Relaxed structures: R-3m Ba2NF(01-12) on P-3m1 SrMg2Bi2(0001)

2 cells of Ba2NF(01-12) on 3 of SrMg2Bi2(0001), with [2-201] along [1-100]; the film is strained by +4.4% and +3.4% in the plane and −3.4% along its normal. The learned potential PET-MAD placed the film on the substrate, for up to three pairs of terminations. DFT then relaxed up to 6 Å on each side of the interface, with the rest of the substrate held and the rest of the film rigid, and the same atoms of each slab alone.

The interface (28 Ba, 18 Bi, 14 F, 18 Mg, 14 N and 9 Sr atoms), relaxed in r2SCAN+rVV10:
101
Lattice="0 8.3066 0 -7.1937 -4.1533 0 0 0 60.48" pbc="T T F"
Mg -4.798 -2.765 7.668
Mg -2.4 1.388 7.668
Mg -0.003 5.541 7.668
Bi -2.398 -1.383 8.24
Bi -4.796 2.771 8.24
Bi 0 2.771 8.24
Sr -7.19 -4.151 10.369
Sr -4.792 0.002 10.369
Sr -2.394 4.156 10.369
Bi -4.796 -2.769 12.399
Bi -2.398 1.384 12.399
Bi 0 5.538 12.399
Mg -2.398 -1.384 13.359
Mg -4.796 2.769 13.359
Mg 0 2.769 13.359
Mg -4.796 -2.769 15.349
Mg -2.398 1.384 15.349
Mg 0 5.538 15.349
Bi -2.398 -1.384 16.31
Bi -4.796 2.769 16.31
Bi 0 2.769 16.31
Sr -4.796 0 18.324
Sr 0 0 18.324
Sr -2.398 4.153 18.324
Bi -4.796 -2.769 20.338
Bi -2.398 1.384 20.338
Bi 0 5.538 20.338
Mg -2.398 -1.384 21.298
Mg -4.796 2.769 21.298
Mg 0 2.769 21.298
Mg -4.796 -2.769 23.288
Mg -2.398 1.384 23.288
Mg 0 5.538 23.288
Bi -2.398 -1.384 24.249
Bi -4.796 2.769 24.249
Bi 0 2.769 24.249
Sr -0.053 0.061 26.217
Sr -4.846 -0.067 26.297
Sr -2.34 4.198 26.259
Bi -2.342 1.411 28.259
Bi -0.081 5.59 28.276
Mg -4.854 2.818 28.443
Bi -4.801 -2.689 28.592
Mg -2.362 -1.28 29.122
Mg -7.052 -2.769 30.401
Ba -5.729 0.272 31.182
Ba -2.689 2.822 31.387
N -0.168 2.368 32.112
N -3.639 0.696 32.641
F -6.979 1.981 32.896
F -3.527 4.378 33.287
Ba -1.348 0.248 33.836
Ba -4.816 -1.78 34.037
Ba -0.998 4.159 34.26
Ba -4.718 2.173 34.396
F -2.352 6.35 35.516
F -5.824 4.487 35.667
N -5.909 0.018 35.772
N -2.218 2.144 35.767
Ba -3.618 0.191 37.343
Ba -6.9 1.942 37.255
Ba -0.021 2.268 37.343
Ba -3.303 4.019 37.255
F -4.653 -2.061 38.853
F -1.056 0.016 38.853
N -4.655 2.092 38.856
N -1.058 4.169 38.856
Ba -5.688 3.998 40.396
Ba -2.092 6.074 40.396
Ba -6.004 0.17 40.484
Ba -2.407 2.246 40.484
F -7.038 -2.082 41.994
F -3.442 -0.006 41.994
N -7.041 2.071 41.997
N -3.444 4.148 41.997
Ba -4.477 -2.253 43.537
Ba -0.88 -0.177 43.537
Ba -4.793 2.225 43.625
Ba -1.196 4.302 43.625
F -5.827 -0.027 45.135
F -2.231 2.05 45.135
N -5.83 4.127 45.138
N -2.233 6.203 45.138
Ba -6.863 -2.274 46.678
Ba -3.266 -0.198 46.678
Ba -7.179 2.204 46.766
Ba -3.582 4.281 46.766
N -4.625 -2.147 48.22
N -1.029 -0.07 48.22
F -4.516 1.819 48.453
F -0.919 3.896 48.453
Ba -5.814 4.06 49.716
Ba -2.217 6.137 49.716
Ba -5.611 -0.335 50.064
Ba -2.014 1.742 50.064
F -7.036 2.017 51.157
F -3.439 4.093 51.157
N -6.76 -2.715 51.554
N -3.163 -0.639 51.554
Ba -4.505 -2.428 52.791
Ba -0.908 -0.352 52.791

The strained slab of R-3m Ba2NF(01-12) alone (28 Ba, 14 F and 14 N atoms), relaxed in r2SCAN+rVV10:
56
Lattice="0 8.3066 0 -7.1937 -4.1533 0 0 0 34.56" pbc="T T F"
Ba -6.078 0.457 6.532
Ba -2.481 2.534 6.532
N -3.822 0.739 7.748
N -0.225 2.815 7.748
F -7.122 2.193 8.175
F -3.526 4.269 8.175
Ba -4.966 -1.688 9.246
Ba -1.369 0.389 9.246
Ba -4.766 2.267 9.591
Ba -1.169 4.344 9.591
F -6.091 4.495 10.798
F -2.497 6.57 10.797
N -5.95 0.111 11.051
N -2.353 2.188 11.05
Ba -6.995 2.018 12.522
Ba -3.399 4.094 12.522
Ba -3.714 0.266 12.61
Ba -0.117 2.343 12.61
F -4.749 -1.986 14.12
F -1.152 0.091 14.12
N -4.751 2.168 14.123
N -1.154 4.244 14.123
Ba -5.784 4.073 15.663
Ba -2.187 6.15 15.663
Ba -6.1 0.245 15.751
Ba -2.503 2.322 15.751
F -7.134 -2.007 17.261
F -3.537 0.07 17.261
N -7.137 2.147 17.264
N -3.54 4.223 17.264
Ba -4.573 -2.178 18.804
Ba -0.976 -0.101 18.804
Ba -4.889 2.301 18.892
Ba -1.292 4.377 18.892
F -5.923 0.049 20.402
F -2.326 2.125 20.402
N -5.926 4.202 20.405
N -2.329 6.279 20.405
Ba -6.959 -2.199 21.945
Ba -3.362 -0.123 21.945
Ba -3.678 4.356 22.033
Ba -0.081 6.433 22.033
N -4.721 -2.071 23.487
N -1.124 0.006 23.487
F -4.612 1.895 23.72
F -1.015 3.971 23.72
Ba -5.91 4.136 24.983
Ba -2.313 6.212 24.983
Ba -5.707 -0.26 25.33
Ba -2.11 1.817 25.33
F -7.132 2.092 26.424
F -3.535 4.169 26.424
N -6.856 -2.64 26.82
N -3.259 -0.563 26.82
Ba -4.601 -2.353 28.057
Ba -1.004 -0.276 28.057
